Relaxed surfaces of Ba7SrTi8O24 (I4mm)

Miller indices refer to the conventional cell with roughly a = 8.0 Å, c = 16.8 Å. A slab's termination, or an adsorbate's site, needn't be the most stable one. Unless it was free, the lattice is the bulk crystal's, which may come from another functional.

A (100) slab with CO added as an adsorbate (21 Ba, 1 C, 73 O, 3 Sr and 24 Ti atoms), relaxed in r2SCAN with the first 68 atoms held:
122
Lattice="7.9283 0 0 0 16.3507 0 0 0 27.764" pbc="T T F"
O 0 9.812 6.473
O 3.964 9.813 6.472
Ti 1.984 10.303 6.723
Ti 5.944 10.303 6.723
O 1.987 12.01 6.674
O 5.941 12.01 6.674
O 0 14.034 6.741
O 3.964 14.039 6.746
O 1.974 15.966 6.673
O 5.954 15.966 6.673
Ti 1.982 14.259 6.846
Ti 5.946 14.259 6.846
Ba 0 0.18 8.347
Ba 3.964 0.212 8.334
O 1.981 9.978 8.5
O 5.947 9.978 8.5
Ba 0 4.075 8.648
O 2.036 2.174 8.716
O 5.892 2.174 8.716
O 2.045 5.953 8.704
O 5.883 5.953 8.704
Ba 0 8.023 8.662
Ba 3.964 7.999 8.656
Ba 0 12.226 8.725
Ba 3.964 12.229 8.73
O 1.975 14.13 8.725
O 5.954 14.13 8.725
Sr 3.964 4.081 8.922
O 0 2.014 10.576
O 3.964 2.021 10.634
Ti 1.983 2.142 10.566
Ti 5.945 2.142 10.566
O 0 6.008 10.581
O 3.964 6.001 10.649
Ti 1.984 6.094 10.583
Ti 5.944 6.094 10.583
O 1.985 8.023 10.568
O 5.944 8.023 10.568
O 0 9.988 10.575
O 3.964 10.031 10.596
O 1.977 16.245 10.575
O 5.951 16.245 10.575
O 1.992 4.016 10.669
O 5.937 4.016 10.669
Ti 1.969 10.139 10.727
Ti 5.96 10.139 10.727
O 1.941 11.959 10.679
O 5.988 11.959 10.679
O 0 14.197 10.693
O 3.964 14.213 10.674
Ti 1.98 14.461 10.657
Ti 5.949 14.461 10.657
Ba 0 0.114 12.632
Ba 3.964 0.114 12.632
O 1.966 1.956 12.632
O 5.962 1.956 12.632
Ba 3.964 4.05 12.632
Ba 0 4.052 12.632
O 1.962 6.072 12.632
O 5.966 6.072 12.632
Ba 0 7.987 12.632
Ba 3.964 7.991 12.632
O 1.967 10.02 12.632
O 5.961 10.02 12.632
Ba 3.964 12.274 12.632
Sr 0 12.419 12.632
O 1.961 14.227 12.632
O 5.968 14.227 12.632
Ti 5.911 10.127 14.538
O 3.969 2.027 14.63
O 1.995 4.02 14.589
O 5.942 4.02 14.59
O 3.972 6.004 14.609
Ti 1.892 10.132 14.561
O 1.968 11.955 14.591
O 5.995 11.952 14.596
O 0.024 14.207 14.568
O 3.988 14.226 14.577
Ti 1.951 14.473 14.606
Ti 5.905 14.474 14.608
O 0.004 2.02 14.689
Ti 1.972 2.137 14.697
Ti 5.936 2.136 14.696
O 0.008 6.005 14.684
Ti 1.98 6.081 14.673
Ti 5.947 6.078 14.673
O 2.001 8.022 14.697
O 5.965 8.022 14.701
O 0.026 9.99 14.656
O 4.021 10.016 14.721
O 1.978 16.259 14.686
O 5.95 16.26 14.686
Sr 3.961 4.073 16.345
O 2.038 2.186 16.545
O 5.895 2.183 16.546
Ba 3.971 12.217 16.546
Ba 7.925 12.276 16.487
O 2.012 14.14 16.529
O 5.946 14.141 16.532
Ba 7.926 4.069 16.622
O 2.06 5.948 16.555
O 5.88 5.947 16.554
Ba 0.006 7.991 16.611
Ba 3.971 7.963 16.559
O 1.858 9.994 16.784
Ba 3.952 0.218 16.929
Ba 7.91 0.194 16.95
O 6.085 9.95 16.869
O 3.906 10.075 18.39
Ti 1.929 14.274 18.413
Ti 5.891 14.263 18.42
O 4.005 14.009 18.522
O 0.039 14.107 18.472
Ti 6.191 10.346 18.647
Ti 1.843 10.372 18.594
O 1.897 12.076 18.64
O 2.009 15.985 18.589
O 5.937 15.973 18.598
O 6.081 12.056 18.658
O 0.049 9.795 18.926
C 3.795 9.767 19.671
O 4.921 9.569 20.213

A (100) slab with CO added as an adsorbate (21 Ba, 1 C, 73 O, 3 Sr and 24 Ti atoms), relaxed in r2SCAN with the first 68 atoms held:
122
Lattice="7.9283 0 0 0 16.3507 0 0 0 27.764" pbc="T T F"
O 0 9.812 6.473
O 3.964 9.813 6.472
Ti 1.984 10.303 6.723
Ti 5.944 10.303 6.723
O 1.987 12.01 6.674
O 5.941 12.01 6.674
O 0 14.034 6.741
O 3.964 14.039 6.746
O 1.974 15.966 6.673
O 5.954 15.966 6.673
Ti 1.982 14.259 6.846
Ti 5.946 14.259 6.846
Ba 0 0.18 8.347
Ba 3.964 0.212 8.334
O 1.981 9.978 8.5
O 5.947 9.978 8.5
Ba 0 4.075 8.648
O 2.036 2.174 8.716
O 5.892 2.174 8.716
O 2.045 5.953 8.704
O 5.883 5.953 8.704
Ba 0 8.023 8.662
Ba 3.964 7.999 8.656
Ba 0 12.226 8.725
Ba 3.964 12.229 8.73
O 1.975 14.13 8.725
O 5.954 14.13 8.725
Sr 3.964 4.081 8.922
O 0 2.014 10.576
O 3.964 2.021 10.634
Ti 1.983 2.142 10.566
Ti 5.945 2.142 10.566
O 0 6.008 10.581
O 3.964 6.001 10.649
Ti 1.984 6.094 10.583
Ti 5.944 6.094 10.583
O 1.985 8.023 10.568
O 5.944 8.023 10.568
O 0 9.988 10.575
O 3.964 10.031 10.596
O 1.977 16.245 10.575
O 5.951 16.245 10.575
O 1.992 4.016 10.669
O 5.937 4.016 10.669
Ti 1.969 10.139 10.727
Ti 5.96 10.139 10.727
O 1.941 11.959 10.679
O 5.988 11.959 10.679
O 0 14.197 10.693
O 3.964 14.213 10.674
Ti 1.98 14.461 10.657
Ti 5.949 14.461 10.657
Ba 0 0.114 12.632
Ba 3.964 0.114 12.632
O 1.966 1.956 12.632
O 5.962 1.956 12.632
Ba 3.964 4.05 12.632
Ba 0 4.052 12.632
O 1.962 6.072 12.632
O 5.966 6.072 12.632
Ba 0 7.987 12.632
Ba 3.964 7.991 12.632
O 1.967 10.02 12.632
O 5.961 10.02 12.632
Ba 3.964 12.274 12.632
Sr 0 12.419 12.632
O 1.961 14.227 12.632
O 5.968 14.227 12.632
Ti 1.922 10.126 14.539
O 3.967 2.025 14.629
O 1.998 4.019 14.589
O 5.94 4.019 14.591
O 3.973 5.999 14.62
O 3.997 10.033 14.636
Ti 5.884 10.132 14.562
O 1.951 11.951 14.597
O 6.014 11.953 14.584
O 0.022 14.209 14.557
O 3.99 14.226 14.586
Ti 1.936 14.473 14.608
Ti 5.92 14.475 14.606
O 0.005 2.021 14.69
Ti 1.975 2.137 14.697
Ti 5.934 2.136 14.697
O 0.009 6.009 14.674
Ti 1.985 6.077 14.674
Ti 5.94 6.079 14.673
O 2.005 8.023 14.702
O 5.962 8.021 14.697
O 0.047 9.973 14.743
O 1.974 16.259 14.687
O 5.954 16.261 14.685
Sr 3.962 4.07 16.346
O 2.042 2.186 16.546
O 5.889 2.182 16.546
Ba 0.006 12.213 16.548
Ba 3.961 12.281 16.482
O 1.967 14.137 16.53
O 5.991 14.14 16.527
Ba 7.925 4.065 16.625
O 2.038 5.947 16.554
O 5.903 5.948 16.556
Ba 0.006 7.984 16.554
Ba 3.971 7.967 16.618
O 5.824 9.995 16.781
Ba 7.916 0.18 16.912
O 2.115 9.952 16.861
Ba 3.947 0.231 16.973
O 7.867 10.091 18.388
Ti 1.923 14.26 18.42
Ti 5.892 14.273 18.412
O 0.043 13.998 18.526
O 4.005 14.116 18.464
Ti 2.231 10.343 18.642
Ti 5.804 10.372 18.591
O 5.846 12.076 18.636
O 1.954 15.971 18.596
O 5.994 15.982 18.59
O 2.132 12.054 18.658
O 4.011 9.788 18.92
C 7.76 9.755 19.661
O 0.961 9.541 20.193

A (100) slab with CO added as an adsorbate (21 Ba, 1 C, 73 O, 3 Sr and 24 Ti atoms), relaxed in r2SCAN with the first 68 atoms held:
122
Lattice="7.9283 0 0 0 16.3507 0 0 0 27.764" pbc="T T F"
O 0 9.812 6.473
O 3.964 9.813 6.472
Ti 1.984 10.303 6.723
Ti 5.944 10.303 6.723
O 1.987 12.01 6.674
O 5.941 12.01 6.674
O 0 14.034 6.741
O 3.964 14.039 6.746
O 1.974 15.966 6.673
O 5.954 15.966 6.673
Ti 1.982 14.259 6.846
Ti 5.946 14.259 6.846
Ba 0 0.18 8.347
Ba 3.964 0.212 8.334
O 1.981 9.978 8.5
O 5.947 9.978 8.5
Ba 0 4.075 8.648
O 2.036 2.174 8.716
O 5.892 2.174 8.716
O 2.045 5.953 8.704
O 5.883 5.953 8.704
Ba 0 8.023 8.662
Ba 3.964 7.999 8.656
Ba 0 12.226 8.725
Ba 3.964 12.229 8.73
O 1.975 14.13 8.725
O 5.954 14.13 8.725
Sr 3.964 4.081 8.922
O 0 2.014 10.576
O 3.964 2.021 10.634
Ti 1.983 2.142 10.566
Ti 5.945 2.142 10.566
O 0 6.008 10.581
O 3.964 6.001 10.649
Ti 1.984 6.094 10.583
Ti 5.944 6.094 10.583
O 1.985 8.023 10.568
O 5.944 8.023 10.568
O 0 9.988 10.575
O 3.964 10.031 10.596
O 1.977 16.245 10.575
O 5.951 16.245 10.575
O 1.992 4.016 10.669
O 5.937 4.016 10.669
Ti 1.969 10.139 10.727
Ti 5.96 10.139 10.727
O 1.941 11.959 10.679
O 5.988 11.959 10.679
O 0 14.197 10.693
O 3.964 14.213 10.674
Ti 1.98 14.461 10.657
Ti 5.949 14.461 10.657
Ba 0 0.114 12.632
Ba 3.964 0.114 12.632
O 1.966 1.956 12.632
O 5.962 1.956 12.632
Ba 3.964 4.05 12.632
Ba 0 4.052 12.632
O 1.962 6.072 12.632
O 5.966 6.072 12.632
Ba 0 7.987 12.632
Ba 3.964 7.991 12.632
O 1.967 10.02 12.632
O 5.961 10.02 12.632
Ba 3.964 12.274 12.632
Sr 0 12.419 12.632
O 1.961 14.227 12.632
O 5.968 14.227 12.632
Ti 1.904 10.123 14.535
O 3.968 2.026 14.631
O 1.996 4.021 14.591
O 5.944 4.02 14.59
O 3.971 5.999 14.615
Ti 5.897 10.131 14.56
O 1.95 11.947 14.597
O 6.006 11.953 14.587
O 3.956 14.227 14.583
O 7.925 14.202 14.561
Ti 1.993 14.478 14.607
Ti 5.982 14.476 14.606
O 0.005 2.022 14.691
Ti 1.988 2.138 14.7
Ti 5.95 2.138 14.699
O 0.008 6.016 14.686
Ti 1.984 6.079 14.677
Ti 5.942 6.081 14.673
O 2.003 8.025 14.702
O 5.957 8.017 14.695
O 0.035 9.973 14.699
O 4 10.029 14.692
O 1.977 16.261 14.686
O 5.964 16.26 14.685
Sr 3.969 4.072 16.348
O 2.043 2.184 16.548
O 5.895 2.186 16.548
Ba 3.969 12.301 16.468
O 1.959 14.138 16.527
O 5.96 14.141 16.523
Ba 0.002 4.068 16.628
O 2.048 5.948 16.554
O 5.889 5.95 16.555
Ba 3.966 7.959 16.604
Ba 7.922 7.988 16.59
Ba 0.01 12.217 16.555
O 1.937 9.958 16.835
O 5.958 9.983 16.774
Ba 0.02 0.187 16.942
Ba 3.981 0.224 16.965
Ti 2.045 14.256 18.417
Ti 6.012 14.262 18.414
O 7.894 14.037 18.503
O 3.931 14.078 18.47
Ti 2.224 10.333 18.58
Ti 5.784 10.373 18.56
O 2.007 12.05 18.645
O 5.88 12.09 18.629
O 1.962 15.966 18.602
O 5.959 15.976 18.597
O 3.96 9.79 18.791
C 7.597 9.61 19.341
O 0.894 9.266 19.586
O 6.642 9.266 20.094

A (100) slab (21 Ba, 72 O, 3 Sr and 24 Ti atoms), relaxed in r2SCAN with the first 68 atoms held:
120
Lattice="7.9283 0 0 0 16.3507 0 0 0 27.764" pbc="T T F"
O 0 9.812 6.473
O 3.964 9.813 6.472
Ti 1.984 10.303 6.723
Ti 5.944 10.303 6.723
O 1.987 12.01 6.674
O 5.941 12.01 6.674
O 0 14.034 6.741
O 3.964 14.039 6.746
O 1.974 15.966 6.673
O 5.954 15.966 6.673
Ti 1.982 14.259 6.846
Ti 5.946 14.259 6.846
Ba 0 0.18 8.347
Ba 3.964 0.212 8.334
O 1.981 9.978 8.5
O 5.947 9.978 8.5
Ba 0 4.075 8.648
O 2.036 2.174 8.716
O 5.892 2.174 8.716
O 2.045 5.953 8.704
O 5.883 5.953 8.704
Ba 0 8.023 8.662
Ba 3.964 7.999 8.656
Ba 0 12.226 8.725
Ba 3.964 12.229 8.73
O 1.975 14.13 8.725
O 5.954 14.13 8.725
Sr 3.964 4.081 8.922
O 0 2.014 10.576
O 3.964 2.021 10.634
Ti 1.983 2.142 10.566
Ti 5.945 2.142 10.566
O 0 6.008 10.581
O 3.964 6.001 10.649
Ti 1.984 6.094 10.583
Ti 5.944 6.094 10.583
O 1.985 8.023 10.568
O 5.944 8.023 10.568
O 0 9.988 10.575
O 3.964 10.031 10.596
O 1.977 16.245 10.575
O 5.951 16.245 10.575
O 1.992 4.016 10.669
O 5.937 4.016 10.669
Ti 1.969 10.139 10.727
Ti 5.96 10.139 10.727
O 1.941 11.959 10.679
O 5.988 11.959 10.679
O 0 14.197 10.693
O 3.964 14.213 10.674
Ti 1.98 14.461 10.657
Ti 5.949 14.461 10.657
Ba 0 0.114 12.632
Ba 3.964 0.114 12.632
O 1.966 1.956 12.632
O 5.962 1.956 12.632
Ba 3.964 4.05 12.632
Ba 0 4.052 12.632
O 1.962 6.072 12.632
O 5.966 6.072 12.632
Ba 0 7.987 12.632
Ba 3.964 7.991 12.632
O 1.967 10.02 12.632
O 5.961 10.02 12.632
Ba 3.964 12.274 12.632
Sr 0 12.419 12.632
O 1.961 14.227 12.632
O 5.968 14.227 12.632
Ti 1.906 10.136 14.539
Ti 5.898 10.138 14.539
O 3.967 2.022 14.63
O 1.996 4.018 14.595
O 5.942 4.017 14.597
O 3.974 6.002 14.617
O 1.957 11.96 14.589
O 6.005 11.961 14.585
O 0.021 14.199 14.571
O 3.988 14.215 14.59
Ti 1.937 14.461 14.607
Ti 5.907 14.462 14.607
O 0.003 2.016 14.689
Ti 1.975 2.14 14.698
Ti 5.936 2.14 14.698
O 0.01 6.009 14.683
Ti 1.982 6.093 14.681
Ti 5.942 6.093 14.681
O 2.004 8.026 14.697
O 5.964 8.024 14.698
O 0.04 9.988 14.693
O 4.013 10.032 14.672
O 1.975 16.247 14.689
O 5.95 16.248 14.688
Sr 3.962 4.078 16.342
O 2.037 2.177 16.548
O 5.892 2.174 16.549
Ba 3.954 12.233 16.533
Ba 7.918 12.228 16.538
O 1.984 14.132 16.539
O 5.963 14.133 16.54
Ba 7.927 4.073 16.616
O 2.051 5.954 16.561
O 5.892 5.954 16.562
Ba 0.009 8.018 16.605
Ba 3.974 7.995 16.611
O 2.01 9.977 16.764
O 5.976 9.978 16.767
Ba 3.947 0.214 16.934
Ba 7.909 0.18 16.921
Ti 1.926 14.259 18.419
Ti 5.89 14.258 18.419
Ti 1.971 10.305 18.541
Ti 5.931 10.306 18.542
O 0.033 14.032 18.527
O 3.996 14.039 18.521
O 2.004 12.013 18.592
O 5.957 12.014 18.593
O 1.976 15.968 18.593
O 5.956 15.966 18.596
O 0.067 9.81 18.795
O 4.03 9.811 18.796

A (100) slab (21 Ba, 72 O, 3 Sr and 24 Ti atoms), relaxed in r2SCAN+rVV10:
120
Lattice="7.9177 0 0 0 16.1716 0 0 0 27.7418" pbc="T T F"
O 0 9.685 7.722
O 3.959 9.687 7.721
O 1.984 11.879 7.889
O 5.934 11.879 7.889
O 1.971 15.817 7.903
O 5.947 15.817 7.903
Ti 1.982 10.176 7.961
Ti 5.936 10.176 7.961
O 0 13.886 7.97
O 3.959 13.892 7.976
Ti 1.979 14.111 8.068
Ti 5.939 14.111 8.068
Ba 0 0.153 9.604
Ba 3.959 0.18 9.595
O 1.978 9.882 9.745
O 5.939 9.882 9.745
Ba 0 4.014 9.895
Ba 0 7.93 9.917
Ba 3.959 7.91 9.911
O 2.038 2.145 9.964
O 5.88 2.145 9.964
O 2.038 5.898 9.95
O 5.879 5.898 9.95
Ba 0 12.089 9.951
Ba 3.959 12.093 9.956
O 1.971 13.988 9.95
O 5.947 13.988 9.95
Sr 3.959 4.018 10.167
O 0 1.982 11.818
Ti 1.981 2.081 11.812
Ti 5.937 2.081 11.812
O 0 5.946 11.833
Ti 1.981 6.01 11.833
Ti 5.937 6.01 11.833
O 1.979 7.966 11.821
O 5.938 7.966 11.821
O 0 9.917 11.823
O 3.959 9.946 11.843
O 1.972 16.066 11.821
O 5.946 16.066 11.821
O 3.959 1.984 11.881
O 1.989 3.976 11.917
O 5.928 3.976 11.917
O 3.959 5.943 11.894
O 1.945 11.877 11.902
O 5.973 11.877 11.902
O 0 14.035 11.927
O 3.959 14.056 11.905
Ti 1.975 14.265 11.893
Ti 5.943 14.265 11.893
Ti 1.967 10.039 11.963
Ti 5.951 10.039 11.963
Ba 0 0.075 13.871
Ba 3.959 0.074 13.871
O 1.963 1.925 13.871
O 5.955 1.925 13.871
Ba 0 3.99 13.871
Ba 3.959 3.989 13.871
O 1.962 6.015 13.871
O 5.955 6.015 13.871
Ba 0 7.913 13.871
Ba 3.959 7.917 13.871
O 1.957 9.956 13.871
O 5.96 9.956 13.871
Ba 3.959 12.129 13.871
Sr 0 12.238 13.871
O 1.957 14.06 13.871
O 5.961 14.06 13.871
O 1.989 3.976 15.825
O 5.928 3.976 15.825
O 3.959 5.943 15.848
Ti 1.967 10.039 15.779
Ti 5.951 10.039 15.779
O 1.945 11.877 15.84
O 5.973 11.877 15.84
O 0 14.035 15.815
O 3.959 14.056 15.836
Ti 1.975 14.265 15.849
Ti 5.943 14.265 15.849
O 0 1.982 15.923
O 3.959 1.984 15.861
Ti 1.981 2.081 15.93
Ti 5.937 2.081 15.93
O 0 5.946 15.909
Ti 1.981 6.01 15.909
Ti 5.937 6.01 15.909
O 1.979 7.966 15.921
O 5.938 7.966 15.921
O 0 9.917 15.919
O 3.959 9.946 15.899
O 1.972 16.066 15.921
O 5.946 16.066 15.921
Sr 3.959 4.018 17.575
O 2.038 2.145 17.777
O 5.88 2.145 17.777
Ba 0 4.014 17.847
O 2.038 5.898 17.792
O 5.879 5.898 17.792
Ba 0 7.93 17.825
Ba 3.959 7.91 17.83
Ba 0 12.089 17.791
Ba 3.959 12.093 17.786
O 1.971 13.988 17.791
O 5.947 13.988 17.791
O 1.978 9.882 17.997
O 5.939 9.882 17.997
Ba 0 0.153 18.138
Ba 3.959 0.18 18.147
Ti 1.979 14.111 19.674
Ti 5.939 14.111 19.674
Ti 1.982 10.176 19.78
Ti 5.936 10.176 19.78
O 0 13.886 19.772
O 3.959 13.892 19.766
O 1.971 15.817 19.839
O 5.947 15.817 19.839
O 1.984 11.879 19.853
O 5.934 11.879 19.853
O 0 9.685 20.02
O 3.959 9.687 20.021

A (110) slab (14 Ba, 48 O, 2 Sr and 16 Ti atoms), relaxed in r2SCAN+rVV10 with the first 32 atoms held:
80
Lattice="9.8349 0 0 -3.4606 9.2059 0 0 0 27.0154" pbc="T T F"
Ba 4.867 0.035 12.105
O 9.686 0.103 12.1
Ti 8.167 1.155 12.092
Ba 1.545 2.335 12.105
O 6.373 2.397 12.059
Ti 4.863 3.443 12.087
Ba 8.054 4.638 12.105
O 3.038 4.706 12.11
Ti 1.519 5.758 12.118
Ba 4.732 6.938 12.105
Ti -1.785 8.046 12.123
O -0.274 7 12.151
O 2.352 0.059 13.517
O 7.258 0.075 13.498
O 3.959 2.359 13.499
O 8.858 2.386 13.498
O 0.613 4.706 13.523
O 5.559 4.67 13.499
O 2.185 6.976 13.523
O 7.146 6.984 13.517
Ba 9.775 0.042 14.904
O 4.754 0.057 14.904
Ti 3.259 1.126 14.904
Ba 6.459 2.337 14.904
O 1.447 2.409 14.904
Ti -0.068 3.467 14.904
Ba 3.15 4.628 14.904
O 7.993 4.736 14.904
Ti 6.467 5.759 14.904
Sr -0.15 6.913 14.904
O 4.628 7.004 14.904
Ti 3.105 8.049 14.904
O 2.427 0.083 8.057
O 4.118 2.507 8.144
O 2.492 7.099 8.097
O 8.64 2.216 8.242
O 5.504 6.631 8.479
Ba 0.037 0.002 8.967
O -1.709 4.767 9.038
Ti 3.147 1.351 9.063
Ba 3.126 4.702 9.116
Ba -0.164 7.101 9.105
O 1.421 2.507 9.247
Sr 6.309 2.298 9.306
Ti -0.322 3.271 9.317
O 4.884 0.167 9.39
Ti 2.782 8.184 9.415
Ti 6.568 5.708 9.485
O 7.473 0.123 10.456
O 5.548 4.61 10.543
O 0.674 4.862 10.62
O 7.153 6.952 10.678
O 2.299 0.005 10.784
O 3.97 2.438 10.804
O 8.855 2.479 10.832
O 2.334 7.055 10.779
O 4.002 2.301 16.234
O 0.496 4.704 16.213
O 5.624 4.661 16.215
O 2.153 7.089 16.213
O 7.333 0.033 16.415
O 2.318 0.099 16.389
O 8.925 2.334 16.424
O 7.104 7.006 16.377
Ti -1.897 8.123 17.49
Ti 8.338 1.034 17.556
O 3.019 4.712 17.636
Ba 4.93 0.122 17.932
Ti 4.542 3.648 17.882
Ba 7.992 4.544 17.93
Ba 1.572 2.527 17.964
Ti 1.374 5.853 17.953
Ba 4.56 6.833 17.963
O -0.486 7.144 17.981
O -3.423 9.175 18.147
O 7.192 1.823 18.551
O 3.936 2.317 18.881
O 0.545 4.648 18.94
O 5.591 4.69 18.862
O 2.214 7.054 18.937

A (100) slab (35 Ba, 120 O, 5 Sr and 40 Ti atoms), relaxed in r2SCAN+rVV10 with the first 64 atoms held:
200
Lattice="7.9177 0 0 0 16.1716 0 0 0 35.6595" pbc="T T F"
O 0 9.986 15.833
O 3.959 9.998 15.842
Ti 1.966 10.124 15.837
Ti 5.951 10.124 15.837
O 1.947 11.961 15.818
O 5.971 11.961 15.818
O 0 13.996 15.824
O 3.959 14.01 15.842
Ti 1.97 14.142 15.841
Ti 5.947 14.142 15.841
O 1.976 15.99 15.847
O 5.942 15.99 15.847
O 0 1.912 15.859
O 3.959 1.9 15.868
Ti 1.992 2.038 15.863
Ti 5.925 2.038 15.863
O 2.012 3.876 15.883
O 5.906 3.876 15.883
O 0 5.924 15.859
O 3.959 5.911 15.877
Ti 1.988 6.057 15.859
Ti 5.929 6.057 15.859
O 1.983 7.904 15.854
O 5.935 7.904 15.854
O 1.997 1.9 17.83
O 5.921 1.9 17.83
Ba 0 3.982 17.83
Sr 3.959 4.027 17.83
O 2.006 5.911 17.83
O 5.911 5.911 17.83
Ba 0 8.027 17.83
Ba 3.959 8.041 17.83
O 1.971 9.998 17.83
O 5.947 9.998 17.83
Ba 0 12.067 17.83
Ba 3.959 12.066 17.83
O 1.971 14.01 17.83
O 5.947 14.01 17.83
Ba 0 16.112 17.83
Ba 3.959 16.098 17.83
O 0 1.912 19.801
O 3.959 1.9 19.792
Ti 1.992 2.038 19.796
Ti 5.925 2.038 19.796
O 2.012 3.876 19.777
O 5.906 3.876 19.777
O 0 5.924 19.801
O 3.959 5.911 19.782
Ti 1.988 6.057 19.8
Ti 5.929 6.057 19.8
O 1.983 7.904 19.805
O 5.935 7.904 19.805
O 0 9.986 19.826
O 3.959 9.998 19.817
Ti 1.966 10.124 19.822
Ti 5.951 10.124 19.822
O 1.947 11.961 19.842
O 5.971 11.961 19.842
O 0 13.996 19.836
O 3.959 14.01 19.818
Ti 1.97 14.142 19.818
Ti 5.947 14.142 19.818
O 1.976 15.99 19.813
O 5.942 15.99 19.813
O 0 9.644 7.687
O 3.959 9.646 7.687
Ti 1.982 10.137 7.926
Ti 5.936 10.137 7.926
O 1.984 11.845 7.863
O 5.934 11.845 7.863
O 0 13.858 7.942
O 3.959 13.863 7.947
O 1.971 15.79 7.89
O 5.946 15.79 7.89
Ti 1.979 14.08 8.041
Ti 5.939 14.08 8.041
Ba 0 0.097 9.599
Ba 3.959 0.124 9.588
O 1.978 9.834 9.704
O 5.94 9.834 9.704
Ba 0 3.986 9.913
Ba 0 7.922 9.917
Ba 3.959 7.904 9.911
Ba 0 12.048 9.915
Ba 3.959 12.054 9.922
O 1.972 13.963 9.922
O 5.946 13.963 9.922
O 2.039 2.12 9.971
O 5.879 2.12 9.971
O 2.039 5.857 9.965
O 5.878 5.857 9.965
Sr 3.959 3.99 10.188
O 0 1.949 11.836
Ti 1.984 2.044 11.8
Ti 5.934 2.044 11.8
Ti 1.983 5.988 11.829
Ti 5.934 5.988 11.829
O 1.979 7.927 11.831
O 5.939 7.927 11.831
O 0 9.897 11.801
O 3.959 9.92 11.816
O 1.971 16.035 11.814
O 5.947 16.035 11.814
O 3.959 1.949 11.891
O 1.989 3.936 11.933
O 5.928 3.936 11.933
O 0 5.917 11.854
O 3.959 5.914 11.909
O 1.947 11.864 11.855
O 5.971 11.864 11.855
O 0 14.004 11.888
O 3.959 14.028 11.874
Ti 1.973 14.222 11.871
Ti 5.945 14.222 11.871
Ti 1.967 10.029 11.975
Ti 5.951 10.029 11.975
O 1.959 9.977 13.84
O 5.959 9.977 13.84
Ba 3.959 12.099 13.83
Sr 0 12.182 13.83
O 1.951 13.998 13.835
O 5.967 13.998 13.835
Ba 0 0.009 13.858
O 1.978 1.891 13.908
O 5.939 1.891 13.908
Ba 0 3.964 13.898
Ba 3.959 3.965 13.916
O 1.978 5.957 13.906
O 5.94 5.957 13.906
Ba 0 7.931 13.877
Ba 3.959 7.94 13.873
Ba 3.959 16.17 13.855
Ba 3.959 3.965 21.743
Ba 0 0.009 21.801
O 1.978 1.891 21.752
O 5.939 1.891 21.752
Ba 0 3.964 21.761
O 1.978 5.957 21.754
O 5.94 5.957 21.754
Ba 0 7.931 21.783
Ba 3.959 7.94 21.786
O 1.959 9.977 21.819
O 5.959 9.977 21.819
Ba 3.959 12.099 21.83
Sr 0 12.182 21.829
O 1.951 13.998 21.824
O 5.967 13.998 21.824
Ba 3.959 16.17 21.804
O 1.989 3.936 23.726
O 5.928 3.936 23.726
O 3.959 5.914 23.75
Ti 1.967 10.029 23.685
Ti 5.951 10.029 23.685
O 0 1.949 23.823
O 3.959 1.949 23.768
O 0 5.917 23.805
Ti 1.983 5.988 23.83
Ti 5.934 5.988 23.83
O 1.979 7.927 23.829
O 5.939 7.927 23.829
O 3.959 9.92 23.843
O 1.947 11.864 23.805
O 5.971 11.864 23.805
O 0 14.004 23.771
O 3.959 14.028 23.786
Ti 1.973 14.222 23.788
Ti 5.945 14.222 23.788
O 1.971 16.035 23.846
O 5.947 16.035 23.846
Ti 1.984 2.044 23.86
Ti 5.934 2.044 23.86
O 0 9.897 23.859
Sr 3.959 3.99 25.472
O 2.039 2.12 25.689
O 5.879 2.12 25.689
Ba 0 3.986 25.747
O 2.039 5.857 25.694
O 5.878 5.857 25.694
Ba 0 7.922 25.742
Ba 3.959 7.904 25.748
Ba 0 12.048 25.744
Ba 3.959 12.054 25.737
O 1.972 13.963 25.738
O 5.946 13.963 25.738
O 1.978 9.834 25.956
O 5.94 9.834 25.956
Ba 0 0.097 26.06
Ba 3.959 0.124 26.071
Ti 1.979 14.08 27.618
Ti 5.939 14.08 27.618
Ti 1.982 10.137 27.734
Ti 5.936 10.137 27.734
O 0 13.858 27.718
O 3.959 13.863 27.713
O 1.984 11.845 27.797
O 5.934 11.845 27.797
O 1.971 15.79 27.77
O 5.946 15.79 27.77
O 0 9.644 27.972
O 3.959 9.646 27.973
